Relaxed point defects in SrSbCs (P4/nmm)

Each is one defect in a periodic cell, named by the atoms that it adds and removes. Nearby atoms may have rearranged, and its site needn't be the most stable one. Unless it was free, the lattice is the bulk crystal's, which may come from another functional.

One Sr vacancy (Cs16Sb16Sr15, charge -2), relaxed in r2SCAN+rVV10:
47
Lattice="0 11.3443 -8.7952 11.3443 0 -8.7952 -11.3443 0 -8.7952" pbc="T T T"
Cs -1.404 9.964 -23.101
Cs 1.46 7.075 -20.875
Sb -7.091 9.765 -19.481
Sb -1.37 4.242 -19.27
Sb -1.469 9.941 -19.27
Sb 4.252 9.96 -19.344
Sr 1.562 4.112 -17.591
Sr -4.245 4.261 -17.594
Sr -1.419 7.091 -17.592
Sr 4.252 7.096 -17.64
Sr 1.406 9.919 -17.594
Sr 7.096 9.922 -17.59
Sr -9.782 10.067 -17.593
Sr -4.402 10.071 -17.59
Sr -1.428 1.422 -17.54
Sb 1.429 7.047 -15.915
Sb 7.077 7.046 -15.915
Sb -4.268 7.135 -15.915
Sb 1.253 1.417 -15.708
Cs 4.255 3.872 -14.463
Cs -7.094 10.312 -14.463
Cs -7.091 4.351 -14.44
Cs 4.25 9.833 -14.441
Cs -1.408 4.217 -14.309
Cs -1.431 9.967 -14.309
Cs -4.297 7.079 -12.081
Cs 1.46 7.101 -12.08
Cs 7.047 7.106 -12.078
Cs -4.633 1.416 -11.926
Cs 1.32 1.422 -11.943
Cs 7.188 1.414 -11.94
Sb -7.088 4.418 -10.684
Sb -1.466 4.241 -10.476
Sb 4.252 4.222 -10.549
Sb -1.375 9.942 -10.471
Sr 4.256 1.418 -8.797
Sr -4.398 4.111 -8.797
Sr 1.406 4.265 -8.796
Sr -1.418 7.09 -8.798
Sr 4.252 7.089 -8.846
Sr -1.412 1.419 -8.745
Sb 1.429 7.136 -7.116
Sb 1.453 1.419 -7.045
Sb 7.055 1.421 -7.041
Sb -4.092 1.42 -6.91
Cs -1.436 4.22 -5.511
Cs 1.801 1.42 -3.131

One Sr vacancy (Cs16Sb16Sr15, charge -1, atomic moments summing to 0.4 μB), relaxed in r2SCAN+rVV10:
47
Lattice="0 11.3443 -8.7952 11.3443 0 -8.7952 -11.3443 0 -8.7952" pbc="T T T"
Cs -1.422 9.949 -23.108
Cs 1.447 7.101 -20.866
Sb -7.088 9.807 -19.436
Sb -1.38 4.247 -19.284
Sb -1.458 9.937 -19.285
Sb 4.256 9.95 -19.337
Sr -1.43 1.419 -17.571
Sr 1.512 4.159 -17.591
Sr -4.249 4.264 -17.594
Sr -1.419 7.092 -17.592
Sr 4.254 7.103 -17.61
Sr 1.409 9.919 -17.593
Sr 7.102 9.914 -17.591
Sr -9.827 10.03 -17.592
Sr -4.349 10.022 -17.59
Sb 7.081 7.049 -15.897
Sb -4.263 7.13 -15.898
Sb 1.425 7.052 -15.899
Sb 1.295 1.422 -15.745
Cs 4.256 3.914 -14.443
Cs -7.095 4.341 -14.431
Cs 4.254 9.842 -14.431
Cs -7.096 10.269 -14.443
Cs -1.433 4.229 -14.317
Cs -1.406 9.954 -14.317
Cs -4.278 7.095 -12.074
Cs 1.441 7.084 -12.075
Cs 7.062 7.08 -12.071
Cs 1.329 1.424 -11.958
Cs 7.178 1.412 -11.956
Cs -4.589 1.42 -11.946
Sb -7.093 4.376 -10.641
Sb -1.461 4.246 -10.489
Sb 4.249 4.234 -10.543
Sb -1.378 9.936 -10.49
Sr -1.408 1.419 -8.775
Sr 4.253 1.42 -8.798
Sr -4.356 4.153 -8.796
Sr 1.405 4.267 -8.796
Sr -1.42 7.092 -8.797
Sr 4.253 7.08 -8.814
Sb 1.441 1.421 -7.052
Sb 7.065 1.418 -7.052
Sb 1.425 7.133 -7.103
Sb -4.135 1.416 -6.949
Cs -1.418 4.235 -5.517
Cs 1.754 1.417 -3.15

One interstitial Sb atom (Cs16Sb17Sr16, charge +1), relaxed in r2SCAN+rVV10:
49
Lattice="0 11.3443 -8.7952 11.3443 0 -8.7952 -11.3443 0 -8.7952" pbc="T T T"
Cs -1.494 9.874 -23.052
Cs 1.049 7.05 -20.785
Sb -7.103 9.839 -19.514
Sb -1.385 4.274 -19.267
Sb -1.632 9.964 -19.195
Sb 4.246 10.067 -19.108
Sr 1.489 4.482 -17.674
Sr -1.306 1.452 -17.569
Sr -4.229 4.24 -17.588
Sr 1.313 9.993 -17.604
Sr 7.17 10 -17.593
Sr -1.502 7.137 -17.514
Sr 4.236 7.254 -17.512
Sr -9.663 9.959 -17.405
Sr -4.546 9.959 -17.398
Sb 1.743 1.663 -15.967
Sb -4.289 7.043 -15.802
Sb 1.363 7.188 -15.829
Sb 7.116 7.187 -15.834
Cs -7.102 4.175 -14.381
Cs 4.244 9.975 -14.432
Cs -1.345 4.326 -14.281
Cs 4.24 4.431 -14.289
Cs -1.358 9.878 -14.267
Cs -7.109 8.448 -13.616
Cs -4.068 1.385 -12.115
Cs 1.745 1.369 -12.076
Cs 6.77 1.373 -12.073
Cs -3.919 7.088 -11.985
Cs 1.481 7.17 -12.013
Cs 7.009 7.161 -12.008
Sb -7.11 4.574 -10.688
Sb 4.246 4.216 -10.456
Sb -1.485 4.28 -10.459
Sb -1.234 9.972 -10.4
Sr -7.105 1.527 -9.467
Sr -4.361 4.483 -8.888
Sr -1.556 1.448 -8.781
Sr 1.37 4.242 -8.802
Sr 4.241 7.053 -8.813
Sr -1.36 7.142 -8.724
Sr 4.246 1.476 -8.585
Sb -4.604 1.666 -7.175
Sb 1.264 1.449 -7.062
Sb 7.223 1.45 -7.046
Sb 1.422 7.043 -7.011
Sb -7.098 0.469 -6.267
Cs -1.529 4.325 -5.515
Cs 1.202 1.399 -3.326

One interstitial Sb atom (Cs16Sb17Sr16, charge +3), relaxed in r2SCAN+rVV10:
49
Lattice="0 11.3443 -8.7952 11.3443 0 -8.7952 -11.3443 0 -8.7952" pbc="T T T"
Cs -1.412 9.791 -23.151
Cs 1.42 7.232 -20.789
Sb -1.423 4.264 -19.295
Sb -1.486 9.944 -19.278
Sb 4.255 9.902 -19.299
Sr -4.385 9.705 -17.713
Sr -1.376 1.437 -17.59
Sr -4.243 4.22 -17.563
Sr 1.303 4.375 -17.551
Sr 1.378 9.959 -17.628
Sr 7.119 9.958 -17.596
Sr -1.458 7.11 -17.544
Sr 4.248 7.167 -17.452
Sb 1.925 1.371 -16.242
Sb 4.249 3.129 -16.181
Sb 7.146 7.128 -15.851
Sb -4.264 7.061 -15.783
Sb 1.354 7.155 -15.841
Cs -7.111 9.866 -14.358
Cs 4.211 10.103 -14.423
Cs -1.605 4.438 -14.288
Cs -1.357 9.801 -14.307
Cs -7.063 4.159 -14.221
Cs 4.262 5.844 -13.576
Cs -3.754 1.357 -12.168
Cs 1.635 1.592 -12.184
Cs 6.838 1.563 -12.175
Cs 1.053 7.06 -12.016
Cs 7.451 7.11 -12.031
Cs -4.262 7.311 -12.003
Sb 4.26 9.319 -10.822
Sb -1.408 4.238 -10.513
Sb -1.362 9.957 -10.462
Sb 4.237 4.076 -10.365
Sb -7.116 4.177 -10.257
Sr -7.094 0.971 -9.875
Sr 1.544 9.702 -8.941
Sr -1.473 1.425 -8.796
Sr -4.161 4.368 -8.818
Sr -1.391 7.097 -8.77
Sr 4.244 1.331 -8.659
Sr 1.388 4.205 -8.733
Sr 4.245 6.86 -8.684
Sb -4.767 1.383 -7.452
Sb 1.306 1.387 -7.034
Sb 7.187 1.408 -7.046
Sb 1.405 7.065 -6.992
Cs -1.326 4.435 -5.504
Cs 0.907 1.442 -3.356

One interstitial Sb atom (Cs16Sb17Sr16, charge -1), relaxed in r2SCAN+rVV10:
49
Lattice="0 11.3443 -8.7952 11.3443 0 -8.7952 -11.3443 0 -8.7952" pbc="T T T"
Cs -1.4 10.174 -23.043
Cs 1.024 6.986 -20.773
Sb -1.507 4.337 -19.313
Sb -7.139 9.998 -19.344
Sb -1.572 9.868 -19.242
Sb 4.224 9.948 -19.057
Sr 1.326 4.319 -17.56
Sr 4.169 7.098 -17.516
Sr 1.306 9.946 -17.545
Sr 7.078 9.934 -17.48
Sr -9.895 9.981 -17.475
Sr -1.535 7.113 -17.444
Sr -4.435 10.011 -17.315
Sb 1.206 1.523 -15.95
Sb -4.356 7.003 -15.836
Sb 1.333 7.131 -15.824
Sb 7.055 7.108 -15.815
Cs 4.144 9.878 -14.361
Cs -1.425 4.12 -14.305
Cs -7.112 4.234 -14.311
Cs 4.558 4.195 -14.347
Cs -1.715 10.363 -14.326
Cs -7.239 8.631 -13.723
Cs 2.333 1.271 -12.428
Cs 1.334 7.177 -12.064
Cs -3.914 7.338 -12.108
Cs -4.459 1.327 -11.973
Cs 7.085 7.233 -11.987
Cs 7.102 1.47 -11.705
Sb -1.409 4.442 -10.585
Sb -7.23 4.306 -10.532
Sb 4.233 4.27 -10.505
Sb -1.406 9.949 -10.457
Sr -1.291 1.488 -9.144
Sr -4.308 4.51 -9.085
Sr 9.823 1.472 -8.856
Sr 4.21 7.138 -8.852
Sr 1.391 4.289 -8.844
Sr 7.032 4.257 -8.773
Sr 4.181 1.457 -8.664
Sr -1.425 7.159 -8.691
Sr -7.155 1.436 -8.603
Sb -3.952 1.845 -7.374
Sb 1.309 1.479 -7.052
Sb 7.045 1.442 -7.004
Sb 1.388 7.061 -7.043
Sb -5.727 0.242 -5.896
Cs -1.443 4.268 -5.579
Cs 1.446 1.429 -3.188

One interstitial Sb atom (Cs16Sb17Sr16, charge -3), relaxed in r2SCAN+rVV10:
49
Lattice="0 11.3443 -8.7952 11.3443 0 -8.7952 -11.3443 0 -8.7952" pbc="T T T"
Cs -1.356 9.923 -23.233
Cs 1.508 6.907 -20.723
Sb -1.628 9.986 -19.48
Sb -1.476 4.233 -19.378
Sb 4.239 9.733 -19.272
Sb -7.111 10.068 -19.29
Sr 1.28 10.022 -17.912
Sr -1.622 7.132 -17.807
Sr -4.263 4.233 -17.56
Sr 7.02 9.823 -17.517
Sr -4.336 9.983 -17.537
Sr 1.409 4.242 -17.322
Sr 4.132 6.78 -17.105
Sb 1.038 1.072 -16.121
Sb 1.018 7.405 -16.112
Sb -4.35 7.099 -15.867
Sb 7.305 7.14 -15.819
Sb 3.769 4.26 -15.089
Cs -7.136 4.232 -14.526
Cs -1.49 4.247 -14.383
Cs -7.434 9.786 -14.366
Cs -1.362 9.887 -14.409
Cs 3.876 9.988 -14.384
Cs 6.662 4.216 -13.25
Cs 1.956 2.023 -12.628
Cs 1.94 6.478 -12.603
Cs 6.939 7.717 -12.156
Cs 6.96 0.703 -12.136
Cs -4.467 1.506 -11.996
Cs -4.464 6.937 -11.988
Sb -7.181 4.236 -10.696
Sb -1.611 9.822 -10.656
Sb -1.582 4.227 -10.559
Sb 4.265 4.224 -10.321
Sr 1.301 9.79 -9.101
Sr 9.734 1.34 -9.003
Sr -1.445 1.416 -8.937
Sr 1.339 4.226 -8.901
Sr -1.429 7.038 -8.937
Sr 4.213 7.128 -8.86
Sr 4.208 1.324 -8.848
Sr -4.555 4.236 -8.552
Sr -7.211 1.707 -8.294
Sb 1.372 1.413 -7.126
Sb 6.997 1.37 -7.072
Sb 1.39 7.042 -7.123
Sb -4.063 1.312 -7.019
Cs -1.109 4.244 -5.599
Cs 1.53 1.546 -3.132

One interstitial Sb atom (Cs16Sb17Sr16, charge +2, atomic moments summing to 0.4 μB), relaxed in r2SCAN+rVV10:
49
Lattice="0 11.3443 -8.7952 11.3443 0 -8.7952 -11.3443 0 -8.7952" pbc="T T T"
Cs -1.506 9.867 -23.052
Cs 1.029 7.065 -20.79
Sb -7.105 9.86 -19.42
Sb -1.379 4.27 -19.257
Sb -1.61 9.97 -19.196
Sb 4.244 10.092 -19.145
Sr 1.498 4.486 -17.681
Sr -1.325 1.455 -17.564
Sr -4.232 4.245 -17.588
Sr 1.321 9.991 -17.592
Sr 7.161 9.997 -17.587
Sr -1.485 7.131 -17.508
Sr 4.238 7.275 -17.528
Sr -9.748 9.93 -17.43
Sr -4.464 9.93 -17.424
Sb 1.788 1.633 -15.97
Sb -4.277 7.048 -15.81
Sb 1.38 7.18 -15.823
Sb 7.097 7.186 -15.823
Cs -7.101 4.154 -14.386
Cs 4.243 9.975 -14.395
Cs -1.361 4.344 -14.284
Cs 4.25 4.47 -14.289
Cs -1.348 9.872 -14.263
Cs -7.107 8.36 -13.583
Cs -4.02 1.421 -12.126
Cs 1.682 1.387 -12.047
Cs 6.813 1.386 -12.05
Cs -3.889 7.085 -11.994
Cs 1.453 7.143 -12.002
Cs 7.038 7.135 -11.999
Sb -7.106 4.612 -10.705
Sb 4.24 4.223 -10.468
Sb -1.487 4.272 -10.451
Sb -1.259 9.978 -10.402
Sr -7.104 1.595 -9.525
Sr -4.365 4.494 -8.89
Sr -1.537 1.451 -8.773
Sr 1.37 4.25 -8.795
Sr 4.241 7.027 -8.788
Sr -1.379 7.136 -8.715
Sr 4.243 1.487 -8.594
Sb -4.647 1.641 -7.181
Sb 1.27 1.449 -7.057
Sb 7.212 1.449 -7.05
Sb 1.412 7.055 -7.013
Sb -7.099 0.386 -6.351
Cs -1.508 4.339 -5.511
Cs 1.157 1.432 -3.334

One interstitial Sb atom (Cs16Sb17Sr16, charge -2, atomic moments summing to 0.4 μB), loosely relaxed in r2SCAN+rVV10:
49
Lattice="0 11.3443 -8.7952 11.3443 0 -8.7952 -11.3443 0 -8.7952" pbc="T T T"
Cs -1.361 9.972 -23.21
Cs 1.483 6.946 -20.814
Sb -1.555 4.217 -19.427
Sb -1.571 9.955 -19.423
Sb 4.269 9.702 -19.297
Sb -7.077 10.069 -19.271
Sr -1.597 7.097 -17.768
Sr 1.342 9.932 -17.844
Sr 1.309 4.185 -17.592
Sr 7.059 9.776 -17.567
Sr -4.268 4.202 -17.52
Sr -4.326 10.014 -17.517
Sr 4.182 6.779 -17.266
Sb 1.095 1.134 -16.094
Sb 1.101 7.24 -16.039
Sb 7.27 7.033 -15.884
Sb -4.318 7.112 -15.878
Sb 2.98 4.815 -14.924
Cs -7.086 4.202 -14.485
Cs -1.199 4.245 -14.431
Cs 3.994 9.706 -14.377
Cs -7.398 9.826 -14.362
Cs -1.343 9.868 -14.437
Cs 6.151 4.265 -13.467
Cs 1.768 2.059 -12.497
Cs 1.558 6.811 -12.152
Cs 7.058 0.864 -12.095
Cs -4.433 1.405 -12.06
Cs -4.364 6.989 -12.072
Cs 7.049 7.609 -12.116
Sb -7.13 4.204 -10.677
Sb -1.531 9.798 -10.668
Sb -1.408 4.216 -10.591
Sb 4.247 4.202 -10.282
Sr 9.765 1.315 -9.001
Sr 1.358 9.823 -9.036
Sr -1.392 1.392 -8.917
Sr -4.28 4.236 -8.883
Sr -1.37 7.036 -8.899
Sr 4.228 1.273 -8.825
Sr 1.393 4.188 -8.757
Sr 4.248 7.124 -8.843
Sr -7.219 1.812 -8.294
Sb 1.393 1.322 -7.089
Sb 7.039 1.298 -7.095
Sb -4.127 1.449 -7.056
Sb 1.418 7.06 -7.103
Cs -1.272 4.209 -5.596
Cs 1.586 1.418 -3.209

Sb in place of one Cs atom (Cs15Sb17Sr16, charge +2), relaxed in r2SCAN+rVV10:
48
Lattice="0 11.3443 -8.7952 11.3443 0 -8.7952 -11.3443 0 -8.7952" pbc="T T T"
Cs -1.682 9.667 -23.333
Cs 1.575 7.095 -20.947
Sb -1.168 10.178 -19.725
Sb 4.275 9.826 -19.407
Sb -1.307 4.155 -19.211
Sb -7.19 10.039 -19.21
Sr -1.318 7.133 -17.783
Sr -4.213 10.026 -17.782
Sr 1.525 10.02 -17.659
Sr 4.213 7.031 -17.573
Sr 7.054 9.913 -17.648
Sr -4.194 4.302 -17.526
Sr -7.042 7.151 -17.525
Sr -1.494 1.374 -17.386
Sr 1.386 4.261 -17.385
Sr -9.97 9.852 -17.383
Sb -4.072 7.272 -16.024
Sb 7.06 7.058 -15.931
Sb 1.363 7.196 -15.908
Sb 1.153 1.16 -15.015
Cs -7.254 4.09 -14.38
Cs -1.388 4.365 -14.306
Cs -1.395 9.948 -14.299
Cs -6.983 9.96 -14.304
Cs 4.256 10.082 -14.335
Cs 4.108 4.109 -14.18
Cs -4.245 1.571 -12.153
Cs -4.285 7.059 -12.18
Sb 0.765 0.773 -12.091
Cs 7.284 1.493 -12.067
Cs 6.964 6.962 -12.139
Cs 1.498 7.281 -12.066
Sb -1.515 4.272 -10.612
Sb 4.418 4.418 -10.531
Sb -7.229 4.116 -10.394
Sb -1.362 9.98 -10.423
Sr 4.215 1.467 -9.106
Sr 1.468 4.213 -9.103
Sr -1.323 1.525 -8.859
Sr -1.43 7.052 -8.854
Sr -4.313 4.212 -8.781
Sr -7.084 1.387 -8.588
Sb 1.475 1.473 -7.154
Sb -4.148 1.363 -7.113
Sb 6.936 1.402 -7.148
Sb 1.403 6.936 -7.149
Cs -1.267 4.26 -5.54
Cs 1.384 1.384 -3.271

Sb in place of one Cs atom (Cs15Sb17Sr16, charge -2), relaxed in r2SCAN+rVV10:
48
Lattice="0 11.3443 -8.7952 11.3443 0 -8.7952 -11.3443 0 -8.7952" pbc="T T T"
Cs -1.455 9.896 -23.329
Cs 3.357 10.476 -22.674
Cs 1.246 7.351 -20.86
Sb -1.405 4.318 -19.394
Sb -7.022 9.939 -19.391
Sb -1.663 9.679 -19.182
Sb 4.48 9.875 -19.211
Sr 1.468 10.065 -17.838
Sr 1.476 4.365 -17.729
Sr 4.34 7.111 -17.57
Sr -4.197 4.282 -17.548
Sr -7.06 7.148 -17.546
Sr 7.197 9.945 -17.537
Sr -1.378 6.976 -17.378
Sr -4.363 9.965 -17.376
Sb 1.504 1.504 -16.193
Sb 1.515 7.177 -15.908
Sb -4.249 7.092 -15.843
Sb 7.126 7.127 -15.782
Cs -7.076 4.268 -14.364
Cs 4.237 9.996 -14.436
Cs -1.288 10.053 -14.429
Cs 4.171 4.174 -14.312
Cs -0.871 3.36 -13.877
Cs -3.994 1.243 -12.062
Cs 7.128 1.375 -12.103
Cs -4.205 7.137 -12.106
Cs 1.379 7.125 -12.099
Cs 7.064 7.063 -11.998
Sb 0.131 0.128 -11.721
Sb -7.014 4.33 -10.588
Sb -1.362 9.982 -10.579
Sb 4.358 4.359 -10.518
Sb -1.467 4.483 -10.417
Sr -1.276 1.47 -9.045
Sr 4.228 1.448 -8.94
Sr -6.978 1.477 -8.932
Sr 9.951 1.494 -8.891
Sr 1.448 4.229 -8.936
Sr 1.495 9.951 -8.892
Sr -4.231 4.339 -8.777
Sr -1.397 7.198 -8.74
Sb 7.105 1.446 -7.107
Sb -4.164 1.515 -7.114
Sb 1.449 7.108 -7.107
Sb 1.462 1.459 -7.041
Cs -1.351 4.238 -5.643
Cs 1.477 1.479 -3.238

Sb in place of one Cs atom (Cs15Sb17Sr16, charge -4), relaxed in r2SCAN+rVV10:
48
Lattice="0 11.3443 -8.7952 11.3443 0 -8.7952 -11.3443 0 -8.7952" pbc="T T T"
Cs -0.824 10.519 -22.705
Cs 3.652 10.532 -22.702
Cs 1.434 6.999 -20.882
Sb -1.413 4.246 -19.399
Sb -7.095 9.929 -19.399
Sb -1.699 9.647 -19.211
Sb 4.535 9.645 -19.218
Sr 1.419 10.166 -18.145
Sr 1.419 4.313 -17.678
Sr -4.17 4.284 -17.447
Sr -1.45 7.003 -17.448
Sr 4.291 7.007 -17.44
Sr -7.06 7.174 -17.444
Sr -4.341 9.895 -17.445
Sr 7.173 9.888 -17.441
Sb 1.419 1.416 -16.257
Sb 1.418 7.155 -15.913
Sb -4.254 7.089 -15.739
Sb 7.09 7.09 -15.717
Cs -7.225 4.115 -14.544
Cs -1.284 10.059 -14.544
Cs 4.127 10.056 -14.541
Cs -0.815 3.649 -13.91
Cs 3.661 3.657 -13.908
Cs -4.34 1.423 -12.084
Cs 7.183 1.404 -12.086
Cs 1.415 7.178 -12.086
Cs -4.257 7.088 -12.04
Cs 7.088 7.09 -12.008
Sb 1.416 1.418 -11.552
Sb -7.089 4.254 -10.601
Sb -1.42 9.925 -10.602
Sb -1.701 4.534 -10.421
Sb 4.532 4.533 -10.417
Sr 4.011 1.417 -9.35
Sr -1.179 1.418 -9.346
Sr 1.416 4.014 -9.348
Sr -7.03 1.418 -8.884
Sr 9.867 1.415 -8.88
Sr 1.415 9.865 -8.883
Sr -4.34 4.291 -8.645
Sr -1.456 7.175 -8.647
Sb -4.189 1.42 -7.117
Sb 1.417 1.418 -7.054
Sb 7.025 1.416 -7.117
Sb 1.415 7.022 -7.12
Cs -1.294 4.131 -5.744
Cs 1.416 1.416 -3.188

Sb in place of one Cs atom (Cs15Sb17Sr16, charge +1, atomic moments summing to 0.4 μB), relaxed in r2SCAN+rVV10:
48
Lattice="0 11.3443 -8.7952 11.3443 0 -8.7952 -11.3443 0 -8.7952" pbc="T T T"
Cs -1.662 9.689 -23.347
Cs 1.585 7.118 -20.93
Sb -1.241 10.104 -19.725
Sb 4.38 9.768 -19.345
Sb -1.314 4.166 -19.237
Sb -7.178 10.028 -19.237
Sr -1.324 7.126 -17.772
Sr -4.218 10.017 -17.773
Sr 1.534 10.016 -17.776
Sr 7.09 9.899 -17.595
Sr -4.191 4.307 -17.518
Sr 4.24 7.026 -17.53
Sr -7.036 7.154 -17.515
Sr -1.488 1.392 -17.408
Sr 1.375 4.252 -17.376
Sr -9.951 9.856 -17.406
Sb -4.078 7.263 -16.003
Sb 1.362 7.21 -15.917
Sb 7.067 7.062 -15.848
Sb 1.197 1.198 -15.177
Cs -7.265 4.076 -14.393
Cs 4.246 10.073 -14.376
Cs -1.386 9.954 -14.338
Cs 4.089 4.089 -14.162
Cs -1.322 4.271 -14.229
Cs -7.08 10.03 -14.223
Sb 0.674 0.74 -12.182
Cs 7.303 1.464 -12.06
Cs -4.216 1.579 -12.138
Cs 6.978 6.977 -12.089
Cs -4.28 7.065 -12.143
Cs 1.472 7.299 -12.06
Sb -1.568 4.37 -10.549
Sb 4.413 4.413 -10.517
Sb -7.231 4.113 -10.379
Sb -1.349 9.991 -10.431
Sr 4.227 1.437 -9.127
Sr 1.442 4.226 -9.119
Sr -1.331 1.53 -8.964
Sr -1.441 7.087 -8.8
Sr -4.318 4.237 -8.738
Sr -7.092 1.373 -8.583
Sb 1.459 1.456 -7.207
Sb -4.137 1.36 -7.121
Sb 6.945 1.418 -7.134
Sb 1.419 6.946 -7.133
Cs -1.276 4.252 -5.578
Cs 1.386 1.385 -3.28

Sb in place of one Cs atom (Cs15Sb17Sr16, charge -1, atomic moments summing to 0.4 μB), relaxed in r2SCAN+rVV10:
48
Lattice="0 11.3443 -8.7952 11.3443 0 -8.7952 -11.3443 0 -8.7952" pbc="T T T"
Cs -1.394 9.954 -23.293
Cs 3.518 10.367 -22.833
Cs 1.382 7.194 -20.87
Sb -1.396 4.342 -19.38
Sb -7 9.949 -19.379
Sb -1.567 9.774 -19.278
Sb 4.359 9.874 -19.249
Sr 1.465 4.329 -17.696
Sr -4.19 4.292 -17.551
Sr 4.316 7.093 -17.572
Sr -7.052 7.155 -17.551
Sr 7.146 9.937 -17.585
Sr 1.477 10.063 -17.644
Sr -1.372 7.018 -17.425
Sr -4.323 9.971 -17.426
Sb 1.461 1.462 -16.158
Sb -4.221 7.123 -15.862
Sb 1.491 7.153 -15.893
Sb 7.124 7.126 -15.828
Cs -7.075 4.274 -14.397
Cs -1.329 10.019 -14.353
Cs 4.291 9.991 -14.402
Cs 4.135 4.136 -14.295
Cs -0.975 3.522 -14.039
Cs -4.156 1.383 -12.075
Cs 7.097 1.416 -12.091
Cs -4.222 7.116 -12.116
Cs 1.418 7.096 -12.089
Cs 7.058 7.056 -12.043
Sb 0.287 0.262 -11.584
Sb -7.029 4.313 -10.591
Sb -1.399 9.946 -10.579
Sb -1.471 4.363 -10.454
Sb 4.364 4.365 -10.51
Sr -7.014 1.465 -8.896
Sr -1.275 1.475 -8.862
Sr 4.216 1.459 -8.939
Sr 9.935 1.471 -8.926
Sr 1.458 4.219 -8.938
Sr 1.471 9.936 -8.928
Sr -4.25 4.316 -8.777
Sr -1.407 7.148 -8.788
Sb 7.103 1.431 -7.129
Sb -4.184 1.491 -7.103
Sb 1.431 7.105 -7.129
Sb 1.488 1.49 -6.975
Cs -1.355 4.29 -5.608
Cs 1.493 1.492 -3.21

Sb in place of one Cs atom (Cs15Sb17Sr16, charge -3, atomic moments summing to 0.4 μB), relaxed in r2SCAN+rVV10:
48
Lattice="0 11.3443 -8.7952 11.3443 0 -8.7952 -11.3443 0 -8.7952" pbc="T T T"
Cs -0.898 10.466 -22.843
Cs 3.698 10.495 -22.744
Cs 1.464 7.024 -20.879
Sb -1.438 4.259 -19.403
Sb -7.071 9.92 -19.403
Sb -1.562 9.751 -19.27
Sb 4.508 9.64 -19.216
Sr 1.462 10.114 -17.953
Sr 1.409 4.302 -17.696
Sr -4.216 4.264 -17.517
Sr -1.433 7.025 -17.507
Sr -7.077 7.155 -17.505
Sr -4.292 9.914 -17.517
Sr 7.162 9.879 -17.457
Sr 4.298 6.992 -17.44
Sb 1.417 1.414 -16.235
Sb 1.411 7.143 -15.916
Sb -4.255 7.089 -15.84
Sb 7.089 7.09 -15.701
Cs -7.199 4.134 -14.498
Cs -1.311 10.046 -14.499
Cs 4.172 10.022 -14.483
Cs 3.731 3.709 -14.046
Cs -0.858 3.683 -13.945
Cs 7.176 1.374 -12.094
Cs -4.34 1.458 -12.094
Cs -4.254 7.088 -12.088
Cs 1.377 7.154 -12.083
Cs 7.089 7.09 -12.006
Sb 1.421 1.42 -11.512
Sb -7.084 4.251 -10.589
Sb -1.425 9.927 -10.589
Sb 4.398 4.428 -10.473
Sb -1.673 4.537 -10.42
Sr 4.021 1.372 -9.233
Sr -1.185 1.462 -9.234
Sr 1.374 4.068 -9.155
Sr -7.032 1.411 -8.89
Sr 9.867 1.424 -8.89
Sr 1.426 9.873 -8.903
Sr -4.328 4.299 -8.66
Sr -1.464 7.186 -8.646
Sb -4.184 1.415 -7.133
Sb 7.019 1.419 -7.134
Sb 1.423 7.035 -7.119
Sb 1.417 1.417 -6.975
Cs -1.341 4.162 -5.686
Cs 1.417 1.418 -3.179

Sb in place of one Sr atom (Cs16Sb17Sr15, charge -1), relaxed in r2SCAN+rVV10:
48
Lattice="0 11.3443 -8.7952 11.3443 0 -8.7952 -11.3443 0 -8.7952" pbc="T T T"
Cs -1.385 9.932 -23.128
Cs 1.431 7.03 -20.851
Sb -1.344 4.244 -19.262
Sb -1.526 9.949 -19.293
Sb 4.254 9.918 -19.327
Sr -9.643 10.059 -17.673
Sr -4.539 10.05 -17.68
Sr -1.343 1.403 -17.58
Sr -4.218 4.233 -17.576
Sr -1.45 7.112 -17.597
Sr 4.264 7.085 -17.636
Sr 1.368 9.922 -17.639
Sr 7.144 9.929 -17.64
Sr 1.558 4.197 -17.547
Sb -4.278 7.143 -15.904
Sb 1.423 7.08 -15.931
Sb 7.101 7.097 -15.923
Sb 1.435 1.409 -15.753
Cs -7.074 4.311 -14.491
Cs 4.255 9.79 -14.53
Cs -1.433 9.94 -14.351
Cs -7.101 10.037 -14.371
Cs -1.449 4.209 -14.301
Cs 4.249 4.336 -14.184
Cs -4.225 7.046 -12.074
Cs 1.38 7.073 -12.094
Cs 7.108 7.059 -12.084
Cs -4.665 1.308 -11.95
Cs 1.4 1.437 -11.974
Cs 7.115 1.431 -11.989
Sb 4.248 9.481 -10.875
Sb -7.058 4.285 -10.731
Sb -1.463 4.253 -10.463
Sb -1.313 9.951 -10.512
Sb 4.259 4.102 -10.442
Sr 4.258 6.979 -8.859
Sr -1.497 1.408 -8.788
Sr -4.35 4.239 -8.773
Sr 1.394 4.235 -8.77
Sr -1.366 7.129 -8.797
Sr 4.252 1.346 -8.702
Sb -7.08 2.019 -8.41
Sb 1.354 1.387 -7.053
Sb 7.14 1.392 -7.055
Sb 1.457 7.143 -7.098
Sb -4.326 1.441 -6.994
Cs -1.378 4.256 -5.503
Cs 1.849 1.323 -3.154
